Relaxed structures from a DFT study of one Cu atom on free-standing monolayer h-BN with a 21.8° tilt boundary of pentagons and heptagons, with B-B bonds

They can include metastable forms and reference structures, such as a clean host or a free molecule. Learned potentials proposed many of the starting structures, and made any amorphous part.

A slab (B48CuN48, net moment 1 μB), relaxed in r2SCAN+rVV10:
97
Lattice="13.252 0 0 0 19.331 0 0 0 14" pbc="T T F"
N 3.394 9.665 5.006
N 10.021 9.665 4.985
B 4.257 8.558 5.131
B 10.884 8.558 5.113
B 4.257 10.773 5.129
B 10.884 10.773 5.111
N 5.63 8.951 5.176
N 12.257 8.95 5.164
B 8.626 9.665 5.241
N 5.63 10.38 5.174
N 12.257 10.38 5.163
N 10.392 7.268 5.335
B 1.999 9.665 5.255
N 3.765 12.063 5.349
N 10.392 12.063 5.333
N 3.765 7.268 5.354
B 0.022 7.979 5.389
B 6.648 7.98 5.394
N 1.431 8.301 5.404
N 8.058 8.302 5.395
N 1.431 11.03 5.402
N 8.058 11.029 5.393
B 0.022 11.352 5.387
B 6.648 11.351 5.391
B 2.34 7.139 5.495
B 8.966 7.141 5.484
B 2.34 12.192 5.491
B 8.966 12.19 5.481
B 4.74 6.256 5.62
B 11.367 6.255 5.604
N 6.153 6.603 5.586
N 12.78 6.6 5.575
N 6.153 12.728 5.581
N 12.78 12.731 5.571
B 4.74 13.076 5.615
B 11.367 13.076 5.601
B 0.459 5.522 5.812
B 7.084 5.528 5.825
N 1.871 5.8 5.764
N 8.497 5.805 5.763
N 1.871 13.532 5.759
N 8.496 13.527 5.759
B 0.459 13.809 5.808
B 7.084 13.804 5.82
N 4.259 4.937 5.936
N 10.886 4.938 5.922
N 4.259 14.395 5.929
N 10.886 14.393 5.918
B 2.824 4.731 6.003
B 9.45 4.737 5.998
B 2.824 14.6 5.997
B 9.45 14.594 5.994
N 6.615 4.186 6.116
N 13.243 4.176 6.09
N 6.615 15.146 6.111
N 13.243 15.155 6.086
B 5.209 3.873 6.178
B 11.837 3.873 6.162
B 5.209 15.459 6.173
B 11.837 15.458 6.159
B 0.925 3.123 6.392
B 7.55 3.134 6.407
N 2.345 3.421 6.358
N 8.971 3.431 6.356
N 2.345 15.91 6.352
N 8.971 15.9 6.353
B 0.925 16.208 6.388
B 7.55 16.197 6.404
N 4.745 2.535 6.484
N 11.372 2.539 6.476
N 4.745 16.796 6.479
N 11.372 16.792 6.474
B 5.657 1.4 6.684
B 12.281 1.404 6.687
N 0.44 1.78 6.73
N 7.067 1.786 6.716
B 3.319 2.402 6.668
B 9.945 2.411 6.654
B 3.319 16.929 6.664
B 9.945 16.92 6.652
N 7.067 17.545 6.714
N 0.44 17.55 6.727
B 5.657 17.931 6.682
B 12.281 17.927 6.685
N 5.109 0 6.836
N 11.733 0 6.839
B 3.672 0 7.103
B 10.29 0 7.067
B 8.062 0.829 7.056
N 9.462 1.177 7.119
N 9.462 18.153 7.117
B 8.062 18.501 7.054
B 1.43 0.869 7.232
N 2.845 1.177 7.176
N 2.845 18.153 7.173
B 1.43 18.462 7.231
Cu 0.781 19.329 9.015

A slab (B48CuN48, net moment 1 μB), relaxed in r2SCAN+rVV10:
97
Lattice="13.252 0 0 0 19.331 0 0 0 14" pbc="T T F"
Cu 11.863 0.034 5.814
N 3.404 9.662 6.017
N 10.03 9.662 6.014
B 4.267 10.769 6.136
B 10.893 10.769 6.134
B 4.267 8.556 6.16
B 10.893 8.557 6.161
N 5.64 8.949 6.203
N 12.266 8.949 6.205
N 5.64 10.378 6.187
N 12.266 10.377 6.187
B 2.01 9.664 6.283
B 8.636 9.664 6.282
N 3.775 7.271 6.411
N 10.401 7.273 6.418
B 6.657 7.984 6.449
N 1.441 11.025 6.431
N 8.067 11.025 6.43
B 0.031 11.345 6.419
B 6.657 11.346 6.418
N 3.775 12.059 6.362
N 10.4 12.059 6.363
B 0.031 7.985 6.453
N 1.441 8.306 6.458
N 8.067 8.305 6.457
B 2.35 12.184 6.518
B 8.976 12.185 6.518
B 2.35 7.148 6.564
B 8.976 7.148 6.567
N 6.163 12.723 6.611
N 12.788 12.72 6.617
B 4.75 13.068 6.642
B 11.376 13.065 6.649
B 4.75 6.265 6.697
B 11.376 6.27 6.71
N 6.163 6.61 6.661
N 12.788 6.613 6.672
N 1.88 13.517 6.809
N 8.506 13.518 6.807
B 0.468 5.543 6.929
B 7.094 5.54 6.92
N 1.88 5.817 6.866
N 8.506 5.817 6.869
B 0.468 13.791 6.87
B 7.094 13.795 6.862
N 4.269 4.952 7.032
N 4.269 14.382 6.973
N 10.894 14.376 6.988
B 2.834 14.582 7.05
B 2.834 4.753 7.108
B 9.458 4.754 7.12
N 10.894 4.96 7.055
B 9.458 14.581 7.056
N -0.001 4.206 7.235
N 6.625 4.199 7.215
N -0.001 15.129 7.176
N 6.624 15.135 7.159
B 5.219 15.445 7.221
B 11.845 15.434 7.242
B 5.219 3.888 7.274
B 11.845 3.901 7.301
N 2.355 15.886 7.416
N 8.978 15.887 7.419
B 7.557 3.146 7.505
B 0.936 3.154 7.518
N 2.356 3.447 7.469
N 8.979 3.446 7.477
B 0.936 16.178 7.469
B 7.557 16.186 7.456
N 4.755 16.782 7.529
N 4.755 2.549 7.57
N 11.379 2.564 7.609
N 11.379 16.768 7.562
B 5.663 1.405 7.745
B 12.299 1.432 7.75
B 3.328 2.418 7.741
B 3.328 16.91 7.701
B 9.95 16.905 7.718
B 5.663 17.923 7.722
B 12.299 17.898 7.725
N 0.454 1.801 7.815
N 7.073 1.79 7.788
B 9.95 2.424 7.763
N 0.454 17.527 7.783
N 7.073 17.538 7.757
N 5.115 19.329 7.867
N 11.738 19.328 7.886
B 1.447 0.827 8.113
B 8.064 0.826 8.109
N 2.845 18.151 8.148
B 1.447 18.496 8.098
B 8.064 18.497 8.093
B 3.676 19.327 8.097
B 10.281 19.327 8.119
N 2.845 1.172 8.17
N 9.465 1.174 8.186
N 9.465 18.148 8.161

A slab (B48CuN48, net moment 1 μB), relaxed in r2SCAN+rVV10:
97
Lattice="13.252 0 0 0 19.331 0 0 0 14" pbc="T T F"
Cu 1.146 0 5.911
N 3.391 9.665 5.943
N 10.016 9.665 5.939
B 4.254 8.559 6.078
B 10.879 8.559 6.073
N 5.627 8.951 6.126
N 12.252 8.951 6.121
N 5.627 10.38 6.126
N 12.252 10.38 6.12
B 4.254 10.772 6.077
B 10.879 10.772 6.072
B 1.997 9.665 6.211
B 8.623 9.665 6.209
N 3.762 7.272 6.32
N 10.387 7.272 6.316
N 3.762 12.059 6.319
N 10.387 12.059 6.314
B 0.018 7.987 6.365
B 6.644 7.985 6.366
N 1.428 8.307 6.374
N 8.054 8.306 6.372
N 1.428 11.024 6.373
N 8.054 11.025 6.371
B 0.018 11.345 6.363
B 6.644 11.346 6.365
B 2.337 7.148 6.476
B 8.962 7.147 6.471
B 2.337 12.183 6.474
B 8.962 12.184 6.469
B 4.737 6.266 6.608
B 11.362 6.267 6.607
N 6.149 6.611 6.572
N 12.775 6.614 6.574
N 6.149 12.72 6.571
N 12.775 12.718 6.572
B 4.737 13.065 6.607
B 11.362 13.064 6.605
B 0.454 5.546 6.836
B 7.081 5.54 6.827
N 1.867 5.818 6.777
N 8.493 5.816 6.768
N 1.867 13.513 6.775
N 8.493 13.516 6.766
B 0.455 13.786 6.835
B 7.081 13.792 6.825
N 4.256 4.954 6.948
N 10.881 4.955 6.945
N 4.256 14.377 6.946
N 10.881 14.376 6.943
B 2.821 4.754 7.022
B 9.445 4.752 7.014
B 2.821 14.577 7.021
B 9.445 14.58 7.012
N 6.613 4.201 7.128
N 13.236 4.21 7.144
N 6.613 15.13 7.126
N 13.236 15.121 7.142
B 5.208 3.891 7.195
B 11.831 3.895 7.198
B 5.208 15.44 7.193
B 11.831 15.436 7.196
B 7.546 3.147 7.416
B 0.919 3.161 7.432
N 2.341 3.449 7.385
N 8.966 3.445 7.373
N 2.341 15.883 7.384
N 8.966 15.886 7.371
B 0.919 16.17 7.43
B 7.546 16.184 7.414
N 4.746 2.554 7.502
N 11.366 2.556 7.499
N 4.746 16.776 7.501
N 11.366 16.775 7.498
B 5.655 1.409 7.678
B 12.271 1.415 7.678
N 0.428 1.808 7.713
N 7.064 1.794 7.709
B 3.319 2.424 7.664
B 9.938 2.422 7.659
B 3.319 16.907 7.663
B 9.938 16.909 7.657
N 0.428 17.523 7.712
N 7.064 17.537 7.708
B 5.655 17.922 7.677
B 12.271 17.916 7.678
N 5.111 0 7.81
N 11.73 0 7.808
B 3.671 0 8.029
B 10.287 0 8.031
B 1.441 0.828 7.952
B 8.058 0.83 8.027
B 1.441 18.503 7.952
B 8.058 18.501 8.027
N 2.839 1.175 8.082
N 9.457 1.176 8.089
N 2.839 18.156 8.082
N 9.457 18.155 8.088
